Relaxed structures: Pmmn CrSBr(001) on P4mm BaTiO3(110)

4 cells of CrSBr(001) on 3 of BaTiO3(110), with [100] along [1-11]; the film is strained by +3.8% and −1.9% in the plane and −1.0% along its normal. The learned potential PET-MAD placed the film on the substrate, for up to three pairs of terminations. DFT then relaxed up to 6 Å on each side of the interface, with the rest of the substrate held and the rest of the film rigid, and the same atoms of each slab alone.

The interface (21 Ba, 24 Br, 24 Cr, 63 O, 24 S and 21 Ti atoms), relaxed in r2SCAN+rVV10:
177
Lattice="4.0379 5.6231 0 -8.0758 5.6231 0 0 0 57.6" pbc="T T F"
O -6.103 7.019 7.252
O -2.065 7.019 7.252
O 1.973 7.019 7.252
Ba -4.04 5.618 8.273
Ba -0.002 5.618 8.273
Ba -4.04 11.241 8.273
O -4.111 2.929 8.435
O -0.074 2.929 8.435
O -4.111 8.552 8.435
Ti -1.979 2.592 8.516
Ti -6.017 8.215 8.516
Ti -1.979 8.215 8.516
O -6.12 4.353 9.759
O -2.082 4.353 9.759
O 1.956 4.353 9.759
O -2.053 1.456 9.923
O -6.091 7.079 9.923
O -2.053 7.079 9.923
Ti -5.972 5.542 11.229
Ti -1.935 5.542 11.229
Ti 2.103 5.542 11.229
O -4.129 5.612 11.226
O -0.091 5.612 11.226
O 3.947 5.612 11.226
Ba 0.016 2.79 11.272
Ba -4.022 8.413 11.272
Ba 0.016 8.413 11.272
O -2.063 4.217 12.654
O 1.974 4.217 12.654
O -6.101 7.029 12.654
O -2.063 7.029 12.654
O 1.974 7.029 12.654
O -2.063 9.841 12.654
Ti -1.951 2.812 14.06
O -0.085 2.812 14.06
Ba -8.063 5.623 14.06
Ba -4.025 5.623 14.06
Ba 0.013 5.623 14.06
Ti -5.989 8.435 14.06
O -4.123 8.435 14.06
Ti -1.951 8.435 14.06
O -0.085 8.435 14.06
O -2.063 4.217 15.466
O 1.974 4.217 15.466
O -6.101 7.029 15.466
O -2.063 7.029 15.466
O 1.974 7.029 15.466
O -2.063 9.841 15.466
Ba -4.025 2.812 16.872
Ba 0.013 2.812 16.872
Ti -5.989 5.623 16.872
O -4.123 5.623 16.872
Ti -1.951 5.623 16.872
O -0.085 5.623 16.872
Ti 2.087 5.623 16.872
O 3.953 5.623 16.872
Ba -4.025 8.435 16.872
O -2.063 4.217 18.277
O 1.974 4.217 18.277
O -6.101 7.029 18.277
O -2.063 7.029 18.277
O 1.974 7.029 18.277
O -2.063 9.841 18.277
Ti -1.951 2.812 19.683
O -0.085 2.812 19.683
Ba -8.063 5.623 19.683
Ba -4.025 5.623 19.683
Ba 0.013 5.623 19.683
Ti -5.989 8.435 19.683
O -4.123 8.435 19.683
Ti -1.951 8.435 19.683
O -0.085 8.435 19.683
O -2.07 1.456 21.062
O -2.058 4.248 21.127
O 1.974 4.242 21.12
O -6.105 7.068 21.058
O -2.069 7.072 21.062
O -2.059 9.864 21.127
Ba -4.021 2.827 22.47
Ba 0.006 2.824 22.473
Ti -5.976 5.574 22.515
Ti -1.931 5.576 22.515
Ti 2.095 5.565 22.516
O -4.129 5.654 22.528
O -0.086 5.667 22.517
O 3.944 5.654 22.515
Ba -4.036 8.447 22.476
O -2.045 1.502 23.823
O -6.106 7.136 23.785
O -2.053 7.138 23.802
O -6.125 4.408 24.008
O -2.055 4.408 24.005
O 1.952 4.395 23.985
Ti -1.988 2.646 25.224
Ti -6.052 8.226 25.227
Ti -1.981 8.278 25.202
O -4.098 2.969 25.271
O -0.045 2.959 25.314
O -4.133 8.569 25.299
Ba 4.002 5.634 25.453
Ba -4.029 5.667 25.481
Ba 0.001 5.668 25.49
O -6.103 6.961 26.433
O -2.08 1.467 26.496
O -2.04 7.081 26.466
Br 1.33 2.87 29.03
Br -2.704 5.615 29.019
Br 3.371 5.642 29.027
Br -0.676 8.463 29.011
Cr 0.336 1.441 30.824
Cr -3.71 4.23 30.822
Cr 2.347 4.244 30.83
Cr -1.692 7.058 30.813
S -1.688 2.836 31.184
S -5.726 5.651 31.18
S 0.33 5.652 31.182
S -3.709 8.46 31.181
S 1.339 2.84 32.445
S -2.698 5.65 32.434
S 3.363 5.655 32.441
S -0.688 8.454 32.439
Cr -0.682 4.246 32.8
Cr -4.715 7.054 32.8
Cr 1.339 7.056 32.801
Cr -2.699 9.868 32.799
Br -1.69 2.838 34.596
Br -5.727 5.65 34.596
Br 0.329 5.65 34.596
Br -3.708 8.461 34.596
Br 1.339 2.838 36.974
Br -2.699 5.65 36.974
Br 3.358 5.65 36.974
Br -0.68 8.461 36.974
Cr 0.33 1.433 38.733
Cr -3.708 4.244 38.733
Cr 2.348 4.244 38.733
Cr -1.689 7.056 38.733
S -1.69 2.838 39.133
S -5.727 5.65 39.133
S 0.329 5.65 39.133
S -3.708 8.461 39.133
S 1.339 2.838 40.329
S -2.699 5.65 40.329
S 3.358 5.65 40.329
S -0.68 8.461 40.329
Cr -0.68 4.244 40.729
Cr -4.718 7.056 40.729
Cr 1.339 7.056 40.729
Cr -2.699 9.867 40.729
Br -1.69 2.838 42.489
Br -5.727 5.65 42.489
Br 0.329 5.65 42.489
Br -3.708 8.461 42.489
Br 1.339 2.838 44.866
Br -2.699 5.65 44.866
Br 3.358 5.65 44.866
Br -0.68 8.461 44.866
Cr 0.33 1.433 46.626
Cr -3.708 4.244 46.626
Cr 2.348 4.244 46.626
Cr -1.689 7.056 46.626
S -1.69 2.838 47.026
S -5.727 5.65 47.026
S 0.329 5.65 47.026
S -3.708 8.461 47.026
S 1.339 2.838 48.221
S -2.699 5.65 48.221
S 3.358 5.65 48.221
S -0.68 8.461 48.221
Cr -0.68 4.244 48.622
Cr -4.718 7.056 48.622
Cr 1.339 7.056 48.622
Cr -2.699 9.867 48.622
Br -1.69 2.838 50.381
Br -5.727 5.65 50.381
Br 0.329 5.65 50.381
Br -3.708 8.461 50.381

The strained slab of Pmmn CrSBr(001) alone (24 Br, 24 Cr and 24 S atoms), relaxed in r2SCAN+rVV10:
72
Lattice="4.0379 5.6231 0 -8.0758 5.6231 0 0 0 34.56" pbc="T T F"
Br 1.339 2.84 6.582
Br -2.699 5.652 6.582
Br 3.358 5.652 6.582
Br -0.68 8.463 6.582
Cr 0.329 1.434 8.38
Cr -3.709 4.246 8.38
Cr 2.348 4.246 8.38
Cr -1.69 7.057 8.38
S -1.69 2.84 8.739
S -5.728 5.652 8.739
S 0.329 5.652 8.739
S -3.709 8.463 8.739
S 1.339 2.839 9.998
S -2.699 5.651 9.998
S 3.358 5.651 9.998
S -0.68 8.463 9.998
Cr -0.68 4.245 10.354
Cr -4.718 7.057 10.354
Cr 1.339 7.057 10.354
Cr -2.699 9.868 10.354
Br -1.689 2.84 12.145
Br -5.727 5.651 12.145
Br 0.33 5.651 12.145
Br -3.708 8.463 12.145
Br 1.339 2.839 14.523
Br -2.699 5.651 14.523
Br 3.358 5.651 14.523
Br -0.68 8.463 14.523
Cr 0.33 1.434 16.282
Cr -3.708 4.245 16.282
Cr 2.349 4.245 16.282
Cr -1.689 7.057 16.282
S -1.689 2.84 16.682
S -5.727 5.651 16.682
S 0.33 5.651 16.682
S -3.708 8.463 16.682
S 1.339 2.839 17.878
S -2.699 5.651 17.878
S 3.358 5.651 17.878
S -0.68 8.463 17.878
Cr -0.679 4.245 18.278
Cr -4.717 7.057 18.278
Cr 1.339 7.057 18.278
Cr -2.699 9.868 18.278
Br -1.689 2.84 20.037
Br -5.727 5.651 20.037
Br 0.33 5.651 20.037
Br -3.708 8.463 20.037
Br 1.339 2.839 22.415
Br -2.699 5.651 22.415
Br 3.358 5.651 22.415
Br -0.68 8.463 22.415
Cr 0.33 1.434 24.174
Cr -3.708 4.245 24.174
Cr 2.349 4.245 24.174
Cr -1.689 7.057 24.174
S -1.689 2.84 24.574
S -5.727 5.651 24.574
S 0.33 5.651 24.574
S -3.708 8.463 24.574
S 1.339 2.839 25.77
S -2.699 5.651 25.77
S 3.358 5.651 25.77
S -0.68 8.463 25.77
Cr -0.679 4.245 26.17
Cr -4.717 7.057 26.17
Cr 1.339 7.057 26.17
Cr -2.699 9.868 26.17
Br -1.689 2.84 27.93
Br -5.727 5.651 27.93
Br 0.33 5.651 27.93
Br -3.708 8.463 27.93
